Relaxed crystal structures

Ce2MoN3 (Immm), relaxed in r2SCAN+rVV10:
{"group": "Immm", "cell": {"a": 3.387, "b": 3.908, "c": 12.791}, "sites": [["Ce", "4i", 0, 0, 0.3495], ["Mo", "2a", 0, 0, 0], ["N", "2d", 0.5, 0, 0.5], ["N", "4i", 0, 0, 0.1659]]}

CeN (Fm-3m), relaxed in r2SCAN+rVV10:
{"group": "Fm-3m", "cell": {"a": 5.058}, "sites": [["Ce", "4a", 0, 0, 0], ["N", "4b", 0.5, 0.5, 0.5]]}

BaCeN2 (P63/mmc), relaxed in r2SCAN+rVV10:
{"group": "P6_3/mmc", "cell": {"a": 3.656, "c": 12.603}, "sites": [["Ce", "2a", 0, 0, 0], ["Ba", "2d", "1/3", "2/3", 0.75], ["N", "4f", "1/3", "2/3", 0.0969]]}

Ce2N2Te (I4/mmm), relaxed in r2SCAN+rVV10:
{"group": "I4/mmm", "cell": {"a": 3.984, "c": 12.68}, "sites": [["Ce", "4e", 0, 0, 0.337], ["Te", "2a", 0, 0, 0], ["N", "4d", 0, 0.5, 0.25]]}

Ce2N2Te (P-3m1), relaxed in r2SCAN+rVV10:
{"group": "P-3m1", "cell": {"a": 3.96, "c": 7.414}, "sites": [["Ce", "2d", "1/3", "2/3", 0.3116], ["N", "2d", "1/3", "2/3", 0.6179], ["Te", "1a", 0, 0, 0]]}

SrCeN2 (R-3m), relaxed in r2SCAN+rVV10:
{"group": "R-3m", "cell": {"a": 3.628, "c": 17.879}, "sites": [["Sr", "3a", 0, 0, 0], ["Ce", "3b", 0, 0, 0.5], ["N", "6c", 0, 0, 0.2359]]}

Ce2BiN2 (I4/mmm), relaxed in r2SCAN+rVV10:
{"group": "I4/mmm", "cell": {"a": 3.951, "c": 13.635}, "sites": [["Ce", "4e", 0, 0, 0.3312], ["Bi", "2a", 0, 0, 0], ["N", "4d", 0, 0.5, 0.25]]}

Ce2N2Te (C2/m), relaxed in r2SCAN+rVV10:
{"group": "C2/m", "cell": {"a": 12.536, "b": 3.977, "c": 9.497, "beta": 120.44}, "sites": [["Ce", "4i", 0.5268, 0, 0.2927], ["Ce", "4i", 0.1623, 0, 0.0633], ["N", "4i", 0.0353, 0, 0.1794], ["N", "4i", 0.3505, 0, 0.0635], ["Te", "4i", 0.8291, 0, 0.3746]]}

Ce2N2Te (C2/m), relaxed in r2SCAN+rVV10:
{"group": "C2/m", "cell": {"a": 19.773, "b": 3.972, "c": 10.273, "beta": 130.81}, "sites": [["Ce", "4i", 0.5849, 0, 0.3317], ["Ce", "4i", 0.0972, 0, 0.0168], ["Ce", "4i", 0.3384, 0, 0.1775], ["N", "4i", 0.0611, 0, 0.1979], ["N", "4i", 0.4394, 0, 0.1295], ["N", "4i", 0.8107, 0, 0.0439], ["Te", "4i", 0.7575, 0, 0.3315], ["Te", "2c", 0, 0, 0.5]]}

Ce7N8Te2 (C2/m), relaxed in r2SCAN+rVV10:
{"group": "C2/m", "cell": {"a": 20.754, "b": 3.964, "c": 9.7, "beta": 126.33}, "sites": [["Ce", "2a", 0, 0, 0], ["Ce", "4i", 0.6636, 0, 0.3942], ["Ce", "4i", 0.4413, 0, 0.2219], ["Ce", "4i", 0.2211, 0, 0.1122], ["N", "4i", 0.2058, 0, 0.3447], ["N", "4i", 0.5387, 0, 0.1791], ["N", "4i", 0.9159, 0, 0.0819], ["N", "4i", 0.3067, 0, 0.0233], ["Te", "4i", 0.8882, 0, 0.4225]]}

Ce2N2Po (C2/m), relaxed in r2SCAN+rVV10:
{"group": "C2/m", "cell": {"a": 12.596, "b": 3.999, "c": 9.596, "beta": 119.32}, "sites": [["Ce", "4i", 0.5214, 0, 0.285], ["Ce", "4i", 0.1604, 0, 0.0603], ["N", "4i", 0.0324, 0, 0.1753], ["N", "4i", 0.3493, 0, 0.0615], ["Po", "4i", 0.8287, 0, 0.3765]]}
